Relaxed surfaces of KLaSb2Cu2S6 (Pmn21)

Miller indices refer to the conventional cell with roughly a = 8.1 Å, b = 8.2 Å, c = 8.6 Å. A slab's termination, or an adsorbate's site, needn't be the most stable one. Unless it was free, the lattice is the bulk crystal's, which may come from another functional.

A (110) slab (8 Cu, 4 K, 4 La, 24 S and 8 Sb atoms), relaxed in r2SCAN with the first 18 atoms held:
48
Lattice="8.3954 0 0 0 11.6849 0 0 0 27.1105" pbc="T T F"
La 5.585 3.297 11.658
K 4.209 9.146 11.652
Cu 7.712 0.208 12.001
Sb 1.362 2.738 12.214
Sb 0.445 8.485 12.309
Cu 3.514 5.683 12.365
S 1.314 10.768 12.565
S 8.193 4.47 13.002
S 2.359 7.337 13.448
S 6.557 1.279 13.662
S 3.995 4.146 14.109
S 5.512 9.532 14.546
Cu 7.712 2.932 14.745
Sb 4.643 0.131 14.802
Sb 5.559 5.878 14.897
Cu 3.514 8.408 15.109
La 1.387 5.318 15.452
K 0.012 11.154 15.459
S 6.648 7.192 7.787
S 3.559 9.983 8.286
S 5.492 3.769 8.639
Sb 5.174 11.665 8.724
Sb 4.798 6.154 8.878
K 0.034 5.098 9.062
Cu 7.432 8.55 9.336
Cu 3.646 2.951 9.538
La 1.353 11.044 9.75
S 1.208 8.161 10.036
S 6.788 10.464 10.241
S 8.235 1.928 10.462
S 3.81 0.946 10.566
S 2.471 4.372 10.766
S 5.523 6.227 11.279
S 1.326 2.389 15.832
S 6.669 4.243 16.344
S 8.007 7.67 16.544
S 4.037 6.688 16.649
S 2.59 9.836 16.87
S 5.406 0.454 17.074
La 5.551 9.257 17.361
Cu 7.843 5.664 17.573
Cu 3.234 0.066 17.775
K 4.231 3.517 18.048
Sb 0.6 2.462 18.233
Sb 0.976 8.635 18.386
S 1.295 4.846 18.472
S 7.757 10.317 18.825
S 2.451 1.424 19.323

A (110) slab with CO added as an adsorbate (1 C, 8 Cu, 4 K, 4 La, 1 O, 24 S and 8 Sb atoms), relaxed in r2SCAN with the first 24 atoms held:
50
Lattice="8.3954 0 0 0 11.6849 0 0 0 27.1105" pbc="T T F"
S 6.648 7.192 6.537
S 3.559 9.983 7.036
S 5.492 3.769 7.389
Sb 5.174 11.665 7.474
Sb 4.798 6.154 7.628
K 0.034 5.098 7.812
Cu 7.432 8.55 8.086
Cu 3.646 2.951 8.288
La 1.353 11.044 8.5
S 1.208 8.161 8.786
S 6.788 10.464 8.991
S 8.235 1.928 9.212
S 3.81 0.946 9.316
S 2.471 4.372 9.516
S 5.523 6.227 10.029
La 5.585 3.297 10.408
K 4.209 9.146 10.402
Cu 7.712 0.208 10.751
Sb 1.362 2.738 10.964
Cu 3.514 5.683 11.115
Sb 0.445 8.485 11.059
S 1.314 10.768 11.315
S 8.193 4.47 11.752
S 2.359 7.337 12.198
S 6.553 1.261 12.378
S 4.005 4.13 12.837
S 5.331 9.596 13.246
Sb 4.54 0.252 13.451
Cu 7.773 2.879 13.464
Sb 5.615 5.812 13.654
Cu 3.372 8.413 13.917
La 1.45 5.235 14.225
K 0.053 11.154 14.276
S 1.37 2.306 14.561
S 6.817 4.255 15.097
S 8.064 7.596 15.231
S 4.07 6.663 15.372
S 5.355 0.48 15.731
S 2.575 9.809 15.677
La 5.534 9.25 16.017
Cu 3.24 0.069 16.503
Cu 7.643 5.763 16.685
K 4.336 3.487 16.796
Sb 0.633 2.447 16.951
S 1.35 4.838 17.105
Sb 0.932 8.596 17.131
S 7.716 10.3 17.506
S 2.469 1.43 18.065
C 6.636 6.031 18.159
O 6.027 6.125 19.119

A (110) slab with CO added as an adsorbate (1 C, 8 Cu, 4 K, 4 La, 1 O, 24 S and 8 Sb atoms), relaxed in r2SCAN with the first 24 atoms held:
50
Lattice="8.3954 0 0 0 11.6849 0 0 0 27.1105" pbc="T T F"
S 6.648 7.192 6.537
S 3.559 9.983 7.036
S 5.492 3.769 7.389
Sb 5.174 11.665 7.474
Sb 4.798 6.154 7.628
K 0.034 5.098 7.812
Cu 7.432 8.55 8.086
Cu 3.646 2.951 8.288
La 1.353 11.044 8.5
S 1.208 8.161 8.786
S 6.788 10.464 8.991
S 8.235 1.928 9.212
S 3.81 0.946 9.316
S 2.471 4.372 9.516
S 5.523 6.227 10.029
La 5.585 3.297 10.408
K 4.209 9.146 10.402
Cu 7.712 0.208 10.751
Sb 1.362 2.738 10.964
Cu 3.514 5.683 11.115
Sb 0.445 8.485 11.059
S 1.314 10.768 11.315
S 8.193 4.47 11.752
S 2.359 7.337 12.198
S 6.541 1.264 12.379
S 3.99 4.096 12.778
S 5.293 9.622 13.254
Sb 4.511 0.277 13.452
Cu 7.727 2.931 13.499
Sb 5.643 5.692 13.745
Cu 3.373 8.403 13.919
La 1.652 5.198 14.149
K 8.388 11.15 14.259
S 1.337 2.3 14.542
S 6.55 3.997 15.202
S 7.967 7.613 15.259
S 4.049 6.646 15.373
S 2.5 9.796 15.629
S 5.304 0.5 15.746
Cu 7.832 5.552 16.106
La 5.479 9.272 16.058
Cu 3.228 0.006 16.567
Sb 0.587 2.423 16.926
S 1.296 4.801 17.116
Sb 0.886 8.599 17.121
K 4.26 3.515 17.177
S 7.704 10.339 17.503
S 2.364 1.346 18.104
C 4.569 10.285 18.575
O 4.416 10.687 19.618

A (110) slab (8 Cu, 4 K, 4 La, 24 S and 8 Sb atoms), relaxed in r2SCAN with the first 24 atoms held:
48
Lattice="8.3954 0 0 0 11.6849 0 0 0 27.1105" pbc="T T F"
S 6.648 7.192 6.537
S 3.559 9.983 7.036
S 5.492 3.769 7.389
Sb 5.174 11.665 7.474
Sb 4.798 6.154 7.628
K 0.034 5.098 7.812
Cu 7.432 8.55 8.086
Cu 3.646 2.951 8.288
La 1.353 11.044 8.5
S 1.208 8.161 8.786
S 6.788 10.464 8.991
S 8.235 1.928 9.212
S 3.81 0.946 9.316
S 2.471 4.372 9.516
S 5.523 6.227 10.029
La 5.585 3.297 10.408
K 4.209 9.146 10.402
Cu 7.712 0.208 10.751
Sb 1.362 2.738 10.964
Cu 3.514 5.683 11.115
Sb 0.445 8.485 11.059
S 1.314 10.768 11.315
S 8.193 4.47 11.752
S 2.359 7.337 12.198
S 6.547 1.261 12.381
S 3.988 4.094 12.776
S 5.28 9.614 13.261
Sb 4.51 0.282 13.445
Cu 7.726 2.936 13.503
Sb 5.642 5.689 13.745
Cu 3.346 8.406 13.933
La 1.654 5.195 14.15
K 0.013 11.15 14.274
S 1.336 2.304 14.54
S 6.54 3.994 15.205
S 7.94 7.622 15.257
S 4.048 6.647 15.371
S 5.277 0.502 15.744
S 2.503 9.771 15.692
La 5.469 9.291 16.032
Cu 7.822 5.555 16.098
Cu 3.173 0.046 16.492
Sb 0.591 2.426 16.931
S 1.29 4.81 17.108
Sb 0.836 8.581 17.15
K 4.262 3.536 17.208
S 7.661 10.33 17.514
S 2.372 1.349 18.091

A (110) slab (8 Cu, 4 K, 4 La, 24 S and 8 Sb atoms), relaxed in HSE06+D4 with the first 24 atoms held:
48
Lattice="8.3954 0 0 0 11.6849 0 0 0 27.1105" pbc="T T F"
S 6.648 7.192 6.537
S 3.559 9.983 7.036
S 5.492 3.769 7.389
Sb 5.174 11.665 7.474
Sb 4.798 6.154 7.628
K 0.034 5.098 7.812
Cu 7.432 8.55 8.086
Cu 3.646 2.951 8.288
La 1.353 11.044 8.5
S 1.208 8.161 8.786
S 6.788 10.464 8.991
S 8.235 1.928 9.212
S 3.81 0.946 9.316
S 2.471 4.372 9.516
S 5.523 6.227 10.029
La 5.585 3.297 10.408
K 4.209 9.146 10.402
Cu 7.712 0.208 10.751
Sb 1.362 2.738 10.964
Cu 3.514 5.683 11.115
Sb 0.445 8.485 11.059
S 1.314 10.768 11.315
S 8.193 4.47 11.752
S 2.359 7.337 12.198
S 6.518 1.292 12.349
S 4.008 4.057 12.768
S 5.371 9.655 13.152
Sb 4.524 0.277 13.379
Cu 7.705 2.938 13.509
Sb 5.661 5.674 13.673
Cu 3.392 8.475 13.834
La 1.684 5.192 14.084
K 0.043 11.202 14.211
S 1.375 2.319 14.464
S 7.992 7.642 15.04
S 6.519 4.023 15.186
S 4.094 6.67 15.278
S 2.551 9.819 15.571
S 5.315 0.482 15.651
La 5.523 9.284 15.892
Cu 7.818 5.62 16.021
Cu 3.178 0.11 16.438
Sb 0.596 2.493 16.81
Sb 0.896 8.566 16.928
S 1.334 4.855 16.975
K 4.275 3.553 17.17
S 7.717 10.293 17.344
S 2.333 1.421 18.016

A (110) slab with CO added as an adsorbate (1 C, 8 Cu, 4 K, 4 La, 1 O, 24 S and 8 Sb atoms), relaxed in HSE06+D4 with the first 24 atoms held:
50
Lattice="8.3954 0 0 0 11.6849 0 0 0 27.1105" pbc="T T F"
S 6.648 7.192 6.537
S 3.559 9.983 7.036
S 5.492 3.769 7.389
Sb 5.174 11.665 7.474
Sb 4.798 6.154 7.628
K 0.034 5.098 7.812
Cu 7.432 8.55 8.086
Cu 3.646 2.951 8.288
La 1.353 11.044 8.5
S 1.208 8.161 8.786
S 6.788 10.464 8.991
S 8.235 1.928 9.212
S 3.81 0.946 9.316
S 2.471 4.372 9.516
S 5.523 6.227 10.029
La 5.585 3.297 10.408
K 4.209 9.146 10.402
Cu 7.712 0.208 10.751
Sb 1.362 2.738 10.964
Cu 3.514 5.683 11.115
Sb 0.445 8.485 11.059
S 1.314 10.768 11.315
S 8.193 4.47 11.752
S 2.359 7.337 12.198
S 6.521 1.289 12.348
S 4.036 4.107 12.833
S 5.419 9.633 13.135
Sb 4.548 0.241 13.38
Cu 7.747 2.882 13.475
Sb 5.652 5.801 13.589
Cu 3.418 8.476 13.824
La 1.487 5.237 14.138
K 0.092 11.213 14.219
S 1.412 2.332 14.484
S 8.106 7.636 15.013
S 6.804 4.282 15.078
S 4.133 6.693 15.289
S 5.374 0.462 15.639
S 2.624 9.851 15.563
La 5.594 9.252 15.873
Cu 3.222 0.127 16.461
Cu 7.693 5.853 16.55
K 4.348 3.467 16.705
Sb 0.64 2.529 16.831
Sb 0.99 8.577 16.915
S 1.397 4.892 16.982
S 7.777 10.267 17.342
S 2.427 1.507 18
C 6.727 6.178 18.077
O 6.159 6.268 19.05
